Relaxed structures: amorphous Ge31Se50S19

A learned potential made each cell by melting and quenching, and DFT then relaxed it at 0 K.

A cell of the glass, with its volume free (31 Ge, 19 S and 50 Se atoms), relaxed in r2SCAN+rVV10:
100
Lattice="14.6401 0 0 0 14.6401 0 0 0 14.6401" pbc="T T T"
Ge 1.752 7.731 0.442
Se 13.088 6.594 0.469
Se 4.039 8.119 0.637
Se 13.059 10.726 0.58
S 2.694 2.187 0.721
S 1.941 11.587 0.678
Ge 12.273 4.425 0.814
Ge 3.883 10.476 0.78
Se 14.134 14.39 1.336
Ge 3.057 4.28 1.463
S 9.963 8.655 1.591
Se 7.029 9.846 1.555
S 5.235 4.629 1.925
Ge 0.392 10.512 1.864
S 10.441 4.943 1.974
Ge 11.376 7.012 2.058
Se 14.021 3.442 2.326
S 0.826 8.393 2.387
Se 5.312 11.153 2.517
Ge 13.257 1.123 2.996
Se 3.149 13.975 3.068
Se 10.968 1.575 3.288
Ge 0.795 13.646 3.262
Se 7.195 1.542 3.478
Se 2.224 4.857 3.604
Ge 10.474 9.382 3.671
S 0.095 11.591 3.801
Se 11.151 11.619 3.899
Se 3.124 1.523 4.038
Ge 4.546 5.25 3.981
S 7.547 12.644 4.099
Se 12.096 7.734 4.184
Se 13.404 4.514 4.295
Se 5.166 7.482 4.34
Se 14.443 0.439 4.906
Ge 5.318 1.85 4.914
Ge 11.465 3.21 4.976
S 8.714 9.353 5.051
Ge 9.146 11.549 5.188
Ge 7.624 14.582 5.182
Se 2.473 9.938 5.278
Se 9.733 4.776 5.391
Se 5.329 4.019 5.844
Ge 3.522 8.005 5.979
S 2.136 6.233 6.328
Se 9.655 14.6 6.423
S 5.863 0.39 6.503
S 1.803 13.121 6.745
Se 12.242 2.278 7.004
Se 5.135 11.625 7.072
Se 9.316 12.452 7.352
Se 8.971 4.002 7.466
Ge 2.693 10.986 7.564
Se 13.859 11.379 7.923
Se 3.183 1.661 8.226
Se 4.385 8.144 8.221
Ge 11.153 3.864 8.423
Se 12.112 6.028 8.437
Ge 2.691 6.526 8.477
S 0.366 3.771 8.627
Ge 2.092 14.227 8.614
S 12.847 9.651 8.885
Ge 5.313 12.224 9.278
Se 14.591 0.175 9.529
Se 0.813 7.522 9.528
Ge 14.135 5.576 9.609
Se 9.199 9.932 9.57
Ge 2.203 3.155 9.778
Se 3.774 4.913 9.792
Ge 13.877 12.624 9.961
Se 7.216 13.516 10.033
Se 7.027 2.999 10.196
Ge 11.354 10.501 10.326
Se 3.279 13.007 10.301
S 5.885 10.334 10.443
Se 11.128 2.677 10.482
Se 7.394 5.29 10.583
Se 11.6 12.83 10.597
Ge 7.803 11.369 10.859
Se 0.493 11.564 11.689
S 13.844 5.294 11.805
Se 1.53 2.297 11.899
Ge 11.879 4.293 12.033
Se 11.74 9.251 12.304
Ge 6.361 2.706 12.465
S 10.564 6.006 12.515
Se 6.584 8.217 12.593
Ge 8.497 5.198 12.719
Se 5.124 0.751 12.868
Se 4.777 4.383 13.043
Se 0.97 8.513 12.995
Ge 13.824 10.101 13.05
S 8.487 11.498 12.989
Ge 3.459 2.432 13.265
Se 4.781 11.459 13.474
Se 8.375 3.054 13.694
S 12.148 2.931 13.84
Ge 6.793 10.287 13.819
Se 7.398 6.678 14.215
Se 1.725 5.425 14.497

A cell of the glass, with its volume free (31 Ge, 19 S and 50 Se atoms), relaxed in r2SCAN+rVV10:
100
Lattice="14.4157 0 0 0 14.4157 0 0 0 14.4157" pbc="T T T"
Ge 5.102 2.585 0.105
Se 6.438 8.612 0.269
Se 8.69 9.392 0.319
S 0.012 4.245 0.45
Se 0.269 12.461 0.587
S 11.834 10.178 0.755
Se 3.53 4.051 1.144
Se 10.088 2.353 1.267
Se 9.066 6.089 1.259
S 5.975 0.966 1.403
Ge 8.25 3.863 1.367
S 3.728 11.16 1.473
S 3.686 7.472 1.592
Se 14.174 7.862 1.814
Se 13.115 13.68 1.886
Ge 11.829 11.69 2.409
Se 2.325 0.569 2.503
Ge 1.825 7.313 2.843
Ge 4.035 9.343 2.773
Se 9.557 12.051 3.003
Ge 4.551 1.143 3.11
Ge 10.464 2.676 3.595
Ge 7.26 3.601 3.632
Ge 9.442 6.157 3.596
Se 6.226 9.231 3.699
Se 4.924 3.367 3.926
Se 1.85 5.132 3.892
Se 9.689 8.488 3.944
Se 14.124 2.443 4.161
Se 11.311 4.814 4.219
Se 2.179 9.182 4.255
Se 12.919 10.668 4.25
Se 12.086 1.113 4.352
S 8.519 1.994 4.563
S 7.602 5.537 4.69
S 10.073 13.21 4.808
Ge 2.367 14.323 4.821
Se 4.756 14.129 4.963
S 4.456 6.492 5.61
S 1.754 12.295 5.593
Se 5.808 10.151 5.819
Ge 11.637 11.884 5.817
Se 1.13 1.737 5.872
Se 12.98 7.704 5.889
Se 0.89 5.533 5.968
Ge 10.756 8.508 6.065
Se 12.827 13.647 6.845
Ge 4.981 8.222 6.945
Ge 2.797 6.398 7.115
Se 5.886 3.381 7.153
S 10.557 10.458 7.154
Ge 0.531 12.726 7.432
Se 9.582 3.102 7.509
S 9.982 6.996 7.523
Se 7.355 14.294 7.705
Ge 12.161 6.534 7.801
S 12.642 4.335 7.893
S 2.941 8.516 7.861
Ge 7.554 2.174 8.324
Se 3.653 0.908 8.375
Se 6.54 7.275 8.469
S 0.28 10.801 8.559
Ge 5.55 5.114 8.728
Se 4.671 11.459 8.714
Ge 5.377 13.749 8.946
Se 3.187 5.045 9.029
Ge 1.631 14.286 9.047
Se 0.267 1.811 9.226
Ge 10.987 3.681 9.303
Se 13.139 7.709 9.611
S 12.664 13.249 10.288
Ge 14.375 11.853 10.528
Se 7.149 2.354 10.647
S 10.379 5.388 10.63
Se 6.844 4.689 10.666
Se 11.105 1.832 10.828
Ge 13.309 0.888 10.912
Ge 5.484 11.32 10.961
Se 7.38 9.902 11.067
Se 1.87 13.129 11.108
Se 13.974 4.332 11.219
Ge 12.462 6.084 11.189
Se 5.935 13.635 11.256
Se 10.022 12.059 11.847
Se 2.71 3.146 11.878
Se 13.701 10.172 12.049
S 3.975 10.559 12.438
S 13.95 1.242 12.979
Se 3.803 1.39 12.952
Ge 12.646 3.225 13.043
Ge 8.295 10.965 12.989
Se 1.781 6.678 13.071
Se 12.141 7.037 13.356
Se 11.159 13.275 13.496
Se 6.997 3.8 13.782
Ge 2.03 4.415 13.759
Ge 12.883 11.608 13.757
Se 6.788 12.438 14.123
Ge 14.212 6.461 14.339
Ge 5.224 10.673 14.311

A cell of the glass, with its volume free (31 Ge, 19 S and 50 Se atoms), relaxed in r2SCAN+rVV10:
100
Lattice="14.4012 0 0 0 14.4012 0 0 0 14.4012" pbc="T T T"
Ge 1.439 10.223 0.334
S 0.325 13.715 0.52
Se 9.073 1.944 0.863
S 5.566 6.729 0.867
Ge 9.813 4.197 1.087
S 1.771 6.639 1.211
Ge 3.795 7.714 1.456
Se 5.955 11.327 1.959
Se 5.893 0.717 2.109
Se 12.618 7.426 2.489
Se 8.041 8.069 2.461
Se 0.726 10.104 2.601
Ge 0.562 7.742 2.725
Se 9.827 0.849 2.796
S 14.055 3.962 2.872
Se 10.446 10.914 3.006
Se 3.353 4.175 3.096
Ge 6.207 9.338 3.27
Se 10.152 4.732 3.366
Se 4.181 11.912 3.398
Ge 7.654 0.958 3.649
Ge 12.446 5.354 3.579
Se 4.112 8.375 3.761
Se 13.569 13.282 3.861
Ge 5.1 13.966 4.068
Se 6.849 3.329 4.166
Ge 1.316 4.66 4.245
Ge 9.096 9.334 4.198
Ge 11.803 11.878 4.66
Ge 4.482 2.982 4.811
Se 1.253 6.965 4.861
S 7.067 13.936 5.221
Se 3.547 0.85 5.305
Se 7.168 10.071 5.344
Se 11.854 1.971 5.549
S 12.527 5.564 5.801
Se 10.508 8.335 5.811
S 2.259 12.078 5.842
Ge 0.062 12.453 5.906
Se 13.139 10.465 6.019
Se 10.3 13.132 6.03
S 7.195 6.478 6.148
Se 1.205 3.391 6.246
Ge 6.924 4.298 6.454
Ge 13.235 3.58 6.56
S 4.7 4.113 6.739
Ge 11.837 0.184 7.124
Ge 8.933 7.358 7.289
Se 5.879 12.234 7.612
Se 8.314 2.864 7.713
Se 14.032 13.905 7.729
Ge 2.656 11.292 7.945
Se 4.753 10.194 8.012
Se 0.869 9.817 8.344
Se 10.442 5.925 8.363
S 0.2 6.683 8.491
Se 4.044 6.955 8.778
S 8.038 8.813 8.762
Se 12.879 3.441 8.891
S 10.914 0.736 9.058
Ge 9.147 13.631 9.171
Ge 1.914 7.908 9.27
Se 5.455 1.213 9.372
Ge 8.902 4.475 9.37
Se 2.611 13.023 9.541
Ge 4.969 13.321 9.523
Se 2.319 3.614 9.662
Ge 0.268 4.793 9.655
S 6.993 5.443 10.005
Ge 7.76 7.481 10.558
Se 11.59 10.104 10.681
Se 9.933 11.795 10.963
S 8.69 0.401 11.141
S 9.914 3.561 11.11
Ge 4.197 7.194 11.176
Se 4.28 1.496 11.421
S 2.332 8.384 11.405
Se 5.721 12.252 11.532
S 14.082 12.489 11.494
S 0.625 1.337 11.789
Se 9.82 7.419 11.769
Se 0.05 5.297 11.944
Se 6.089 8.434 11.916
Ge 2.172 4.207 11.965
Ge 7.075 13.957 12.402
Ge 12.956 10.855 12.494
Ge 9.723 5.221 12.626
Se 4.076 5.378 12.746
Ge 13.846 14.183 12.909
Se 11.632 0.627 12.992
Se 5.952 1.556 13.077
Ge 10.381 13.006 13.068
Se 1.897 2.257 13.376
Se 14.208 9.07 13.365
Se 11.595 4.778 14.037
Se 7.968 4.989 14.207
Se 8.304 13.028 14.228
Se 11.588 11.413 14.312
Se 2.063 12.502 14.342
S 3.484 9.434 14.379

A cell of the glass, with its volume free (31 Ge, 19 S and 50 Se atoms), relaxed in r2SCAN+rVV10:
100
Lattice="14.7091 0 0 0 14.7091 0 0 0 14.7091" pbc="T T T"
S 12.685 8.752 0.007
Se 5.619 5.94 0.177
Se 9.473 4.722 0.389
Ge 0.939 5.678 0.357
Ge 2.415 11.429 0.367
Ge 6.968 7.845 0.504
Ge 9.683 13.795 0.452
S 5.745 9.728 0.628
S 1.474 7.798 0.811
Se 2.849 13.622 1.088
S 10.731 6.315 1.232
Se 14.158 1.642 1.283
S 8.182 12.617 1.631
Se 10.105 1.066 1.667
Se 3.374 2.259 2.029
S 2.656 10.404 2.338
Ge 5.952 6.071 2.53
Ge 1.115 2.74 2.583
Se 0.938 5.093 2.635
S 7.746 7.406 2.569
Ge 4.683 9.464 2.57
Se 4.106 7.28 3.407
Se 9.469 12.357 3.403
Ge 13.158 1.704 3.454
Se 6.574 4.012 3.471
Se 11.599 3.481 3.606
Ge 10.148 14.628 3.709
Ge 4.513 2.974 4.009
S 5.779 10.672 4.11
Se 12.387 14.453 4.498
S 0.345 2.109 4.585
S 8.843 1.062 5.136
Se 5.301 1.112 5.239
Se 13.081 9.025 5.195
Ge 10.209 2.807 5.407
S 3.3 4.219 5.405
Se 2.613 9.008 5.635
Se 12.107 11.096 5.607
Se 9.115 4.895 5.729
Se 0.841 12.679 5.811
Se 3.124 0.532 5.895
Ge 4.765 9.942 5.973
Se 9.514 8.284 6.352
S 6.35 8.601 6.726
Ge 1.962 10.912 6.912
Ge 2.788 2.648 6.956
Ge 11.809 8.09 6.968
Se 12.726 5.938 7.227
Ge 13.754 11.861 7.152
Se 11.342 2.564 7.48
Ge 10.668 4.834 7.523
Se 4.166 11.546 7.607
Se 0.604 3.239 7.694
S 8.789 11.655 7.876
Se 6.021 14.415 8.178
S 7.565 3.028 8.338
Ge 9.409 9.559 8.347
Se 14.115 0.422 8.448
Se 12.507 13.405 8.421
Se 0.288 10.308 8.467
Se 5.815 5.806 8.727
Ge 6.06 8.142 8.905
Se 11.694 9.324 9.011
Se 3.886 2.72 9.058
S 9.769 5.772 9.327
Ge 7.331 1.17 9.501
Se 9.431 0.104 9.63
Ge 7.761 4.85 9.643
Ge 1.746 3.463 9.77
S 1.58 5.699 9.92
Ge 8.723 12.562 9.941
Se 4.148 9.056 10.038
Se 8.035 8.734 10.118
S 3.18 13.585 10.204
Ge 5.384 13.863 10.389
Ge 14.349 0.374 10.827
Se 6.671 12.006 11.089
Se 10.529 11.665 11.224
Se 6.04 1.172 11.503
Se 0.896 2.264 11.656
Se 12.226 0.86 11.796
Se 0.091 12.936 11.775
Ge 2.206 6.539 11.9
Se 4.343 7.611 11.909
Se 0.441 8.184 11.924
Se 7.456 4.551 11.993
Se 11.083 6.396 12.113
Ge 2.413 13.1 12.229
Ge 11.039 13.619 12.508
Se 3.434 11.078 12.961
Ge 9 5.974 13.124
Se 8.961 14.621 13.081
Se 2.558 4.819 13.53
S 8.399 8.125 13.57
Se 2.908 0.15 13.763
Se 13.763 5.023 13.832
Ge 12.13 6.661 14.23
Ge 0.131 8.913 14.163
Se 11.726 12.719 14.609
S 0.228 11.085 14.699

A cell of the glass, with its volume free (31 Ge, 19 S and 50 Se atoms), relaxed in r2SCAN+rVV10:
100
Lattice="14.4334 0 0 0 14.4334 0 0 0 14.4334" pbc="T T T"
S 12.808 8.067 0.516
Ge 10.95 3.085 0.716
S 9.566 1.328 0.924
Se 13.855 6.207 0.996
S 8.231 12.617 1.032
Se 2.658 11.472 1.086
Se 4.361 9.873 1.157
Ge 10.289 11.713 1.178
Se 12.934 2.058 1.518
Ge 3.837 3.568 1.604
Se 3.324 7.817 1.592
Se 10.199 4.981 1.908
Se 1.493 3.453 1.963
Se 12.139 12.938 1.953
Se 4.271 1.254 2.064
Ge 11.204 0.631 2.301
S 10.024 9.84 2.402
Ge 12.341 5.609 2.75
S 7.532 12.387 2.939
Se 6.846 8.245 3.05
Se 4.951 4.839 3.233
Ge 2.295 1.639 3.346
Se 1.037 14.02 3.277
Ge 8.074 10.235 3.445
Ge 3.196 8.306 3.888
Se 1.784 10.28 4.025
S 13.102 4.077 4.21
Se 12.005 7.405 4.264
Se 10.248 1.138 4.391
Se 5.393 8.491 4.896
Se 2.02 6.602 5.046
Ge 4.856 3.346 5.104
Se 4.824 12.387 5.122
Se 6.498 1.687 5.17
Se 2.658 2.404 5.53
Ge 0.229 13.786 5.514
Se 12.584 12.608 5.611
Ge 12.231 5.503 5.68
Se 9 10.382 5.679
Ge 2.879 11.201 5.867
Ge 11.802 0.373 5.997
Se 13.917 1.439 6.337
Se 10.102 4.659 6.305
Se 5.495 4.815 6.767
Ge 1.8 7.983 6.951
Se 14.232 9.235 7.11
Se 1.618 12.739 7.136
S 3.508 9.464 7.155
Ge 5.918 12.342 7.167
Se 7.79 13.775 7.304
Ge 6.968 2.844 7.386
Se 7.375 10.16 7.426
S 13.591 5.519 7.463
S 11.007 8.063 7.805
Se 10.435 0.887 7.867
Ge 9.952 6.101 8.152
Ge 13.12 7.534 8.307
S 5.183 1.662 8.549
Se 7.659 6.422 8.656
Se 2.412 6.522 8.706
Ge 8.493 12 8.728
S 10.652 11.658 8.917
S 4.49 12.315 8.902
S 13.421 13.269 9.429
Ge 11.266 13.764 9.441
Se 13.035 2.568 9.846
Se 2.096 0.479 10.014
Se 10.643 5.197 10.221
Se 2.074 10.025 10.189
Se 5.634 8.993 10.291
Ge 14.238 0.626 10.5
Ge 5.455 2.66 10.454
S 4.35 4.638 10.459
S 13.601 7.511 10.498
Ge 1.425 7.714 10.502
Ge 8.275 5.159 10.583
Ge 5.607 11.355 10.595
Se 7.819 2.871 10.802
S 7.693 12.135 10.794
S 9.458 8.878 10.9
Se 10.223 0.153 11.403
Ge 7.44 8.429 11.744
Ge 11.913 1.819 11.8
Se 0.928 11.211 11.838
Ge 2.672 1.199 12.197
Se 4.997 1.334 12.365
Ge 3.241 4.739 12.385
Se 7.352 6.186 12.477
Se 1.471 3.213 12.642
Se 2.234 6.92 12.6
S 13.613 0.64 12.673
Se 4.956 12.053 12.738
Se 11.202 3.774 12.921
Ge 9.941 9.286 13.056
Ge 2.645 12.119 13.224
Se 11.325 7.395 13.38
Se 11.166 11.251 13.475
Se 7.673 9.516 13.84
S 2.005 14.208 13.785
Se 4.775 4.728 14.195

A cell of the glass, with its volume free (31 Ge, 19 S and 50 Se atoms), relaxed in r2SCAN+rVV10:
100
Lattice="14.6206 0 0 0 14.6206 0 0 0 14.6206" pbc="T T T"
Se 7.9 4.83 0.051
S 1.398 7.653 0.321
S 4.848 7.211 0.371
Se 11.018 2.192 0.713
Se 12.657 7.979 0.861
Se 9.026 12.545 0.939
Ge 2.951 6.161 0.97
Se 2.279 13.85 1.095
Ge 13.074 3.273 1.216
Se 9.017 8.896 1.437
S 12.648 13.839 1.367
Ge 12.944 11.634 1.464
Ge 7.428 14.165 1.482
Ge 4.522 14.392 1.538
Se 0.583 10.97 1.613
Ge 0.072 8.662 1.837
Se 0.183 1.852 2.118
Ge 11.161 8.925 2.421
S 5.885 12.962 2.624
S 8.107 1.324 2.667
Se 12.691 5.088 2.678
Se 4.142 1.566 3.016
Se 2.912 5.473 3.222
S 11.942 10.814 3.287
S 9.397 4.354 3.428
Se 3.932 9.334 3.624
Ge 8.591 8.551 3.747
Ge 6.325 1.732 3.98
Se 6.784 7.064 4.017
Se 0.136 8.06 4.115
Ge 2.433 7.564 4.207
Ge 13.991 1.726 4.323
Ge 11.416 4.04 4.346
S 10.636 7.868 4.35
S 5.977 3.885 4.436
Se 11.636 1.699 4.544
Se 8.04 10.73 4.568
Ge 7.825 5.074 4.788
S 0.261 3.633 5.111
Se 0.151 14.411 5.466
Se 6.544 0.434 5.955
Ge 4.272 9.196 5.976
S 11.792 5.094 6.306
S 2.863 7.498 6.401
Se 11.102 12.057 6.523
Ge 9.073 10.828 6.69
Se 3.964 11.392 6.828
Se 2.513 2.32 6.902
Ge 13.678 4.048 6.923
Se 8.357 5.33 7.077
Se 6.206 8.598 7.223
Se 9.125 3.136 7.347
Ge 0.655 0.98 7.495
Ge 7.011 2.062 7.641
Se 9.553 8.764 7.76
S 0.359 5.507 8.04
Se 5.432 3.764 8.146
Se 13.454 8.836 8.068
Ge 5.852 10.767 8.127
Se 7.707 12.184 8.122
Se 13.331 2.136 8.263
Ge 3.859 2.131 8.804
Se 11.471 11.999 8.843
Ge 11.412 9.629 9.001
S 4.859 0.099 9.073
Ge 13.491 6.737 9.143
Se 1.192 14.016 9.172
Se 11.292 5.832 9.459
Se 6.885 0.771 9.66
Se 2.609 8.129 9.762
Se 2.982 10.471 10.155
Se 5.294 10.711 10.464
Se 2.701 2.808 10.745
Se 7.791 5.378 10.759
Ge 1.827 0.655 11.158
Se 10.945 9.275 11.292
Se 14.049 6.921 11.468
Ge 11.66 7.016 11.486
Se 6.14 6.749 11.696
Se 9.605 2.705 11.81
S 3.023 7.557 11.887
Se 3.595 13.826 11.902
Ge 13.698 2.888 12.037
Se 11.065 14.227 12.412
Ge 2.316 9.576 12.521
Se 0.043 10.112 12.503
Ge 9.114 4.836 12.641
S 0.339 12.34 12.763
Se 0.366 0.922 12.943
Ge 11.553 1.927 13.004
S 10.708 6.264 13.328
Ge 2.402 12.731 13.621
Ge 5.857 5.607 13.776
Se 13.929 4.393 13.974
Se 3.656 10.728 14.019
Se 4.659 3.621 14.192
S 2.593 4.42 14.23
Se 5.97 0.22 14.332
S 11.774 11.082 14.256
Ge 11.064 13.224 14.508
